Relaxed structures: amorphous Si50B22Mg18Al10 oxide

A learned potential made each cell by melting and quenching, and DFT then relaxed it at 0 K.

A cell of the glass, with its volume free (Al4B8Mg7O63Si19), relaxed in r2SCAN+rVV10:
101
Lattice="11.0569 0 0 0 11.0569 0 0 0 11.0569" pbc="T T T"
O 3.51 1.483 0.016
Si 10.718 2.899 0.079
O 0.945 1.928 0.178
B 2.27 6.908 0.393
O 0.891 6.854 0.512
O 5.76 3.868 0.607
O 8.162 10.723 0.566
Mg 4.897 0.14 0.697
O 9.545 1.966 0.687
O 0.088 4.232 1.006
Mg 4.226 2.804 1.254
O 9.596 6.472 1.336
O 3.009 7.628 1.292
Si 9.222 0.523 1.38
Si 0.032 5.871 1.451
O 5.605 9.498 1.517
O 7.191 5.94 1.593
O 10.553 10.729 1.603
Si 6.695 4.403 1.817
O 1.833 9.651 1.824
B 6.561 8.961 2.107
O 8.048 3.571 2.19
B 2.563 8.564 2.196
O 4.918 1.319 2.306
O 3.234 4.051 2.452
Al 8.412 6.801 2.643
O 7.562 8.354 2.631
Si 0.417 9.915 2.645
Mg 1.285 3.845 2.741
O 8.597 1.004 2.815
O 0.694 5.711 2.91
Si 8.77 2.556 3.215
O 5.775 4.33 3.158
O 10.864 8.546 3.161
O 10.412 2.854 3.436
Si 4.251 4.7 3.558
O 2.774 8.415 3.558
O 4.217 6.291 3.817
Si 4.957 0.91 3.858
O 0.746 10.943 3.899
O 9.136 6.117 4.044
Mg 0.496 7.162 4.244
O 4.961 10.449 4.262
O 3.503 1.395 4.616
O 6.079 1.778 4.636
O 8.194 2.811 4.699
O 1.536 3.105 4.67
Si 3.388 7.377 4.67
Si 10.986 2.885 5.011
O 3.94 4.019 4.989
B 6.918 2.646 5.195
Si 3.031 2.751 5.36
O 2.094 6.8 5.423
Si 9.634 5.648 5.519
Mg 3.514 10.361 5.527
Si 0.414 11.046 5.479
O 10.323 4.168 5.651
O 4.229 8.287 5.685
O 10.865 1.49 5.78
O 10.269 10.008 5.862
O 10.802 6.638 6
O 6.581 3.404 6.276
O 1.742 10.738 6.345
O 8.296 5.572 6.402
O 3.127 2.514 6.949
B 10.21 9.314 7.019
Al 1.405 6.301 7.088
B 4.493 8.601 7.05
Si 7.482 4.414 7.159
O 1.677 4.581 7.224
O 9.055 8.78 7.504
O 3.695 9.629 7.497
O 5.643 8.179 7.58
O 0.302 9.215 7.805
O 3.044 6.811 7.922
Si 2.667 3.653 8.042
O 8.464 3.511 8.087
O 6.475 5.277 8.063
Al 2.076 10.02 8.193
O 0.423 6.693 8.542
Al 6.304 6.973 8.547
O 3.939 4.472 8.768
Si 8.696 8.766 9.097
O 1.939 0.375 9.167
Si 3.66 6.084 9.198
Si 0.434 8.147 9.169
O 2.045 2.946 9.321
B 8.872 3.833 9.363
O 7.756 7.458 9.446
O 7.908 10.116 9.387
O 1.829 8.8 9.585
O 10.144 3.443 9.733
Mg 5.902 4.464 9.81
O 5.15 6.467 9.765
O 10.068 8.482 9.948
Si 2.169 1.568 10.175
O 8.03 4.527 10.185
O 6.224 0.404 10.428
B 7.363 10.821 10.461
O 2.791 6.036 10.557
Mg 8.308 6.262 10.932

A cell of the glass, with its volume free (Al4B8Mg7O63Si19), relaxed in r2SCAN+rVV10:
101
Lattice="11.1104 0 0 0 11.1104 0 0 0 11.1104" pbc="T T T"
O 10.543 0.483 0.131
O 4.843 9.237 0.055
O 1.426 9.61 0.54
O 8.481 3.708 0.684
O 0.333 2.797 0.942
O 4.793 2.811 0.909
Si 4.62 10.561 0.874
Mg 1.944 5.512 0.965
O 6.019 6.468 1.032
Si 7.338 7.484 1.011
Mg 6.615 3.474 1.124
O 8.657 6.547 1.209
Si 10.274 6.768 1.293
Si 10.941 1.306 1.464
O 5.839 0.081 1.73
O 1.769 7.276 1.71
O 10.99 5.397 1.771
Mg 9.903 3.879 1.939
O 3.706 5.158 1.922
Si 1.784 10.255 1.924
O 3.365 10.716 1.932
O 1.022 0.551 2.206
Si 5.061 5.921 2.226
O 6.943 1.987 2.44
O 10.53 7.97 2.375
O 7.157 8.365 2.425
B 5.804 1.2 2.53
O 9.804 1.815 2.482
Mg 4.079 3.343 2.808
O 6.021 4.602 2.844
Si 0.948 7.827 3.007
O 1.644 9.296 3.216
O 4.776 1.586 3.338
Al 8.369 2.077 3.41
O 5.136 6.987 3.468
O 8.496 3.874 3.563
Si 6.613 7.632 3.754
Mg 3.635 0.112 3.955
Si 7.243 4.786 4.009
O 7.597 6.364 4.067
O 5.006 9.887 4.092
O 2.933 3.853 4.329
O 0.877 6.979 4.351
O 10.94 10.526 4.617
O 8.176 1.282 4.871
O 2.107 0.415 4.998
B 5.871 9.895 5.03
B 2.298 4.509 5.184
O 6.622 8.526 5.21
O 6.622 4.311 5.432
B 0.973 11.024 5.387
O 6.302 10.821 5.92
Si 10.362 9.978 6.043
Si 7.763 0.42 6.117
O 1.679 5.157 6.082
Al 0.895 6.828 6.088
O 10.432 8.358 6.318
O 8.818 10.316 6.349
O 4.52 8.484 6.543
B 6.223 4.983 6.561
O 6.256 6.354 6.567
O 2.029 7.968 6.679
O 0.523 10.759 6.742
Si 5.993 7.907 6.753
O 7.703 1.283 7.471
B 10.147 7.701 7.541
O 5.786 4.297 7.632
O 10.901 6.545 7.58
Si 3.25 8.31 7.584
O 6.53 8.546 8.107
O 3.249 9.776 8.422
O 3.856 7.141 8.539
O 9.286 8.147 8.462
O 9.758 0.21 8.823
Si 8.222 0.781 8.926
B 1.925 9.832 9.048
Si 5.383 4.165 9.187
Al 7.895 8.865 9.206
O 4.702 2.701 9.34
O 9.302 4.562 9.348
O 1.412 8.624 9.294
O 1.352 11.032 9.325
Mg 10.809 5.722 9.431
Mg 5.188 10.012 9.4
O 7.327 10.596 9.365
O 0.257 2.222 9.474
Si 11.062 0.633 9.682
B 3.61 6.4 9.668
O 4.344 5.234 9.784
O 8.161 2.073 9.865
O 6.707 4.189 10.14
Si 8.321 3.684 10.186
O 1.129 4.631 10.357
Si 1.073 3.07 10.578
O 2.725 6.736 10.617
O 4.391 0.518 10.686
Si 4.099 2.132 10.736
O 2.517 2.386 10.829
O 7.527 8.283 10.776
O 10.939 7.121 10.931
Al 1.454 7.988 11.001

A cell of the glass, with its volume free (Al3B9Mg7O63Si19), relaxed in r2SCAN+rVV10:
101
Lattice="10.8884 0 0 0 10.8884 0 0 0 10.8884" pbc="T T T"
Si 0.828 0.156 0.023
O 6.496 2.814 0.123
Mg 6.609 4.967 0.198
Si 10.566 8.323 0.191
O 5.772 0.578 0.28
O 8.996 3.588 0.251
B 2.174 4.86 0.251
Si 8.091 2.235 0.462
O 7.209 6.95 0.601
O 0.272 9.69 0.757
O 0.355 1.385 0.938
O 4.859 9.182 1.004
O 10.588 7.128 1.269
O 2.166 5.263 1.58
O 8.118 1.958 2.039
O 6.285 4.999 2.106
B 4.801 9.425 2.376
Si 0.65 1.699 2.493
O 0.688 3.318 2.519
Mg 6.719 6.994 2.501
Si 10.214 6.795 2.799
Si 1.466 4.651 2.893
O 8.887 5.845 2.924
O 4.059 10.45 2.868
O 1.959 0.984 3.057
O 5.519 8.563 3.157
O 10.289 1.148 3.352
Si 8.88 1.919 3.459
Si 5.835 4.417 3.51
O 0.512 5.874 3.512
O 10.033 8.209 3.524
O 5.302 2.914 3.706
O 9.29 3.421 3.925
Si 3.131 0.32 3.951
O 4.705 5.487 4.038
O 2.361 4.279 4.173
Si 8.711 4.862 4.267
O 7.892 1.19 4.442
O 7.126 7.36 4.386
O 7.109 4.591 4.6
B 10.106 8.657 4.836
O 3.785 1.454 4.855
Si 6.137 8.585 4.883
O 6.104 10.252 4.927
B 4.772 2.441 5.012
Si 3.592 4.866 5.036
O 2.55 10.094 5
O 9.244 9.643 5.226
Si 6.858 0.668 5.533
O 9.353 5.653 5.516
O 4.804 7.994 5.647
O 0.075 8.076 5.704
O 4.326 3.649 5.815
Mg 0.397 6.159 5.818
O 5.884 1.925 5.899
O 2.909 6.102 5.864
Mg 7.685 6.662 6.178
B 2.183 9.749 6.248
Mg 6.732 3.667 6.535
O 7.215 8.55 6.452
Si 3.681 7.39 6.592
Si 8.415 9.626 6.644
O 2.534 8.522 6.828
O 7.682 0.181 6.857
O 8.449 2.989 6.856
O 10.552 1.808 7.012
O 1.344 10.417 7.097
O 6.693 5.452 7.297
B 9.599 2.708 7.433
Mg 0.367 8.569 7.626
O 0.687 6.412 7.727
Al 0.834 0.988 7.942
O 9.409 9.361 7.878
O 4.202 6.869 8.017
O 3.762 4.552 8.411
O 2.403 1.726 8.512
O 10.009 3.37 8.639
B 4.498 5.665 8.624
B 6.929 5.756 8.649
O 7.589 7.054 8.856
Al 3.204 3.186 9.256
Si 0.643 6.301 9.309
O 4.479 10.154 9.296
O 0.127 0.24 9.43
O 7.734 4.742 9.376
Mg 9.029 10.487 9.44
Al 3.412 0.588 9.499
O 5.606 5.647 9.468
Si 9.259 4.305 9.694
O 0.495 7.92 9.714
O 4.5 2.046 9.847
O 10.203 5.599 9.912
O 6.782 9.267 10.068
O 1.907 5.813 10.173
Si 7.605 7.871 10.247
O 8.397 1.068 10.365
O 9.062 8.641 10.551
Si 5.418 9.964 10.59
B 5.589 1.828 10.687
O 2.407 0.115 10.787
O 2.486 3.611 10.774

A cell of the glass, with its volume free (Al4B8Mg6O62Si19), relaxed in r2SCAN+rVV10:
99
Lattice="11.0082 0 0 0 11.0082 0 0 0 11.0082" pbc="T T T"
O 8.293 10.784 0.004
Al 1.572 10.974 0.117
O 2.315 6.779 0.238
Mg 9.301 8.784 0.194
O 3.22 0.433 0.334
O 5.02 2.432 0.444
O 10.83 7.517 0.642
O 6.784 3.922 0.725
O 4.696 5.636 0.672
Mg 6.804 5.869 0.705
O 7.719 7.762 0.828
B 7.507 0.011 1.124
O 10 5.302 1.054
O 2.403 3.535 1.226
O 0.486 0.081 1.439
B 10.257 6.539 1.484
O 6.573 10.077 1.507
Mg 4.436 3.936 1.621
O 7.782 1.063 1.907
Si 6.88 8.556 1.953
O 9.799 9.578 2.089
B 10.528 10.798 2.284
O 5.598 7.693 2.424
O 9.825 6.981 2.7
Si 2.045 3.448 2.784
O 6.521 5.545 2.912
O 1.167 2.207 3.246
Si 9.411 8.45 3.24
O 5.68 1.815 3.282
O 7.798 8.576 3.322
O 10.154 0.55 3.358
Si 7.293 1.546 3.385
O 3.61 3.27 3.403
O 1.502 4.846 3.358
B 5.931 6.704 3.361
O 7.982 2.927 3.76
Al 7.191 4.409 4.183
Si 0.247 1.353 4.262
Si 4.764 2.607 4.365
O 7.463 0.351 4.522
O 10.146 8.715 4.615
O 5.762 6.937 4.685
O 5.629 3.862 4.939
Si 1.792 5.437 4.87
O 1.112 0.255 5.008
O 0.685 6.613 5.005
O 3.256 5.932 5.075
O 5.456 10.023 5.12
B 6.934 10.3 5.158
O 10.567 2.34 5.346
O 8.107 5.366 5.271
O 4.212 1.479 5.392
Si 10.835 7.736 5.723
Al 6.053 8.24 5.78
O 1.408 4.191 5.874
O 7.467 9.296 5.884
Si 4.439 0.01 6.044
Mg 4.78 5.453 6.055
O 3.172 10.142 6.358
Al 1.467 10.331 6.368
Si 0.153 3.375 6.452
Si 8.961 5.567 6.597
O 9.688 7.028 6.614
O 0.695 8.763 6.608
O 9.995 4.379 6.878
O 5.535 7.268 7.154
O 5.287 0.205 7.397
O 4.304 4.207 7.413
O 0.647 2.541 7.762
O 7.94 5.593 7.852
O 0.832 10.907 7.929
Mg 0.283 9.006 8.524
O 7.558 10.965 8.485
Si 0.327 1.255 8.675
Si 6.007 10.631 8.703
Si 5.573 7.478 8.765
Si 4.227 3.696 8.871
O 9.753 1.111 9.03
O 5.841 9.051 8.984
B 7.84 5.843 9.158
O 0.671 7.248 9.155
O 3.619 2.2 9.276
O 4.188 7.046 9.447
O 9.619 9.47 9.403
Si 8.83 10.872 9.443
O 5.736 3.712 9.564
O 6.712 6.584 9.564
O 3.15 4.632 9.806
O 5.472 0.402 9.993
O 1.087 1.38 10.099
O 10.749 4.141 10.122
O 8.653 5.486 10.191
Si 4.246 1.309 10.521
Mg 1.487 3.417 10.49
O 1.372 9.316 10.506
Si 3.599 6.042 10.587
Si 1.128 7.679 10.595
B 9.874 4.908 10.698
B 5.988 3.347 10.871

A cell of the glass, with its volume free (Al4B8Mg7O61Si18), relaxed in r2SCAN+rVV10:
98
Lattice="10.6828 0 0 0 10.6828 0 0 0 10.6828" pbc="T T T"
O 1.861 5.091 0.139
O 9.377 5.77 0.239
B 0.682 8.042 0.245
O 3.602 9.027 0.197
O 10.105 8.541 0.402
O 0.224 3.527 0.477
Si 4.346 10.452 0.519
O 8.128 3.2 0.638
B 1.649 3.856 0.695
O 3.332 0.93 0.855
O 7.799 9.518 0.905
O 5.739 4.16 1.175
O 6.98 6.421 1.24
O 1.508 7.708 1.2
O 2.589 3.146 1.296
O 4.306 6.504 1.435
Al 3.216 7.841 1.513
O 5.456 10.17 1.648
Al 9.555 3.455 1.719
Si 5.61 5.708 1.799
B 2.955 1.897 1.865
O 9.833 1.861 2.329
Si 6.932 9.966 2.255
O 7.337 0.86 2.659
O 1.934 1.359 2.743
O 4.234 2.162 2.714
Mg 6.219 2.56 2.718
O 10.28 4.754 2.715
O 10.089 7.512 2.931
O 3.383 8.692 3.01
Si 8.911 0.998 3.239
O 7.759 3.654 3.223
O 9.224 10.084 3.208
O 5.854 5.55 3.413
O 0.934 9.524 3.545
Si 9.951 6.025 3.582
Si 10.168 8.9 3.736
O 6.895 9.112 3.663
B 4.215 2.538 4.045
Si 7.266 4.938 4.001
O 8.381 6.087 4.005
Si 2.397 9.197 4.131
Si 2.017 1.349 4.32
O 5.408 2.864 4.57
O 8.837 1.562 4.748
O 3.071 2.504 4.815
O 2.736 10.643 4.866
O 0.063 6.126 5.045
O 0.662 1.406 5.156
O 9.807 8.577 5.336
Si 6.533 9.341 5.291
O 4.4 7.158 5.427
O 2.104 8.168 5.359
O 5.168 10.073 5.4
O 6.904 4.931 5.635
Si 10.009 2.016 5.795
Al 5.781 6.323 5.961
Si 10.131 7.156 6.126
O 6.72 7.889 6.157
O 7.615 10.269 6.2
O 10.097 3.505 6.27
Si 3.264 7.711 6.401
Mg 3.918 0.201 6.536
Mg 5.715 3.202 6.45
Mg 8.566 4.487 6.749
O 7.536 2.531 6.861
O 8.89 6.528 6.953
O 9.604 0.943 7.08
Si 7.902 0.958 7.097
O 4.901 5.115 7.07
O 2.45 1.547 7.299
B 3.552 5.199 7.342
O 2.852 6.384 7.332
O 0.363 7.843 7.37
O 3.485 8.97 7.415
O 5.012 1.619 7.524
O 2.888 4.018 7.588
Mg 7.92 8.114 7.735
Mg 10.515 9.95 7.787
B 2.4 2.851 7.926
B 1.743 1.193 8.492
B 0.591 7.105 8.546
O 7.235 0.61 8.551
O 0.212 5.853 8.715
O 1.376 10.636 8.792
Si 5.775 1.254 8.89
O 9.013 9.436 8.874
O 1.656 2.469 9.057
Mg 2.701 9.151 9.152
O 1.148 7.927 9.547
O 4.964 0.109 9.714
O 7.109 5.005 9.7
O 5.97 2.574 9.814
O 7.83 7.573 9.773
Al 0.193 5.117 10.308
Si 8.702 8.904 10.379
Si 6.779 3.677 10.643
Si 7.873 6.155 10.602

A cell of the glass, with its volume free (Al4B8Mg7O63Si19), relaxed in r2SCAN+rVV10:
101
Lattice="10.8527 0 0 0 10.8527 0 0 0 10.8527" pbc="T T T"
Si 9.417 4.421 0.079
Si 2.731 5.452 0.093
O 7.758 1.149 0.209
O 4.763 8.658 0.287
O 4.93 2.98 0.421
O 9.19 6.016 0.362
Mg 2.924 8.736 0.619
O 10.799 3.887 0.671
Si 3.964 1.749 0.835
O 8.307 3.483 0.778
B 7.71 2.296 1.014
O 4.866 0.439 1.063
O 2.461 4.145 1.068
O 2.659 6.711 1.242
O 6.908 7.025 1.245
Al 6.563 0.274 1.321
O 5.853 4.955 1.603
Si 8.468 6.745 1.631
Si 1.039 3.957 1.828
B 5.896 6.343 1.829
O 6.917 2.078 2.109
O 8.96 8.136 2.231
O 2.1 9.915 2.195
O 3.217 1.865 2.264
O 0.684 7.835 2.366
O 7.422 10.232 2.492
Si 1.722 6.648 2.581
O 0.894 5.301 2.74
O 5.024 6.947 2.68
O 10.258 10.217 2.729
O 8.638 5.632 2.789
O 0.762 2.786 2.865
Si 0.763 9.334 2.977
Si 8.732 9.537 3.043
Al 2.85 0.403 3.107
Mg 6.145 3.55 3.216
O 2.68 6.855 3.937
O 4.138 10.446 3.983
Si 4.308 6.479 4.051
O 1.573 0.754 4.27
Si 0.843 2.184 4.347
O 4.652 4.925 4.308
Si 8.478 5.518 4.389
O 7.971 3.96 4.532
O 0.858 9.13 4.582
O 8.726 9.587 4.655
O 10.175 1.838 4.819
O 7.287 6.565 4.763
B 4.956 10.405 4.942
O 5.472 2.73 4.952
Mg 10.434 10.581 5.127
O 9.833 5.852 5.189
O 4.864 7.305 5.332
O 1.612 3.084 5.429
Al 8.789 2.675 5.461
O 7.473 1.508 5.609
Mg 1.489 7.753 5.751
B 6.324 2.178 5.851
O 5.756 10.418 5.889
Al 4.876 4.189 5.974
Si 6.287 6.8 6.022
Mg 7.749 10.34 6.216
B 9.869 6.287 6.568
O 6.055 5.343 6.727
O 3.377 4.322 6.83
O 9.586 0.032 6.858
O 0.234 6.815 6.927
O 6.771 8.028 6.933
Si 2.101 3.367 6.962
O 9.063 3.389 7.022
O 5.983 2.683 7.131
O 8.789 6.162 7.334
O 2.32 8.345 7.367
O 0.776 3.972 7.695
O 2.562 2.019 7.764
Mg 7.634 4.851 8.125
B 6.688 8.66 8.148
Si 10.213 3.328 8.162
O 7.275 9.895 8.176
Si 10.248 0.255 8.304
B 6.091 1.896 8.294
O 0.821 10.383 8.272
Si 2.129 9.453 8.517
O 7.29 1.409 8.649
O 10.51 1.83 8.64
Mg 1.291 6.985 8.588
O 3.37 10.496 8.608
Si 3.382 1.228 8.912
O 4.957 1.593 8.931
O 6.048 8.124 9.209
O 9.463 4.216 9.321
O 9.28 10.592 9.511
Si 7.682 0.059 9.563
O 6.602 4.453 9.725
O 1.67 5.639 9.821
O 1.878 8.584 9.855
O 2.904 1.536 10.436
B 5.771 8.879 10.356
O 4.262 5.409 10.457
O 6.711 9.975 10.599
Si 5.496 4.429 10.845
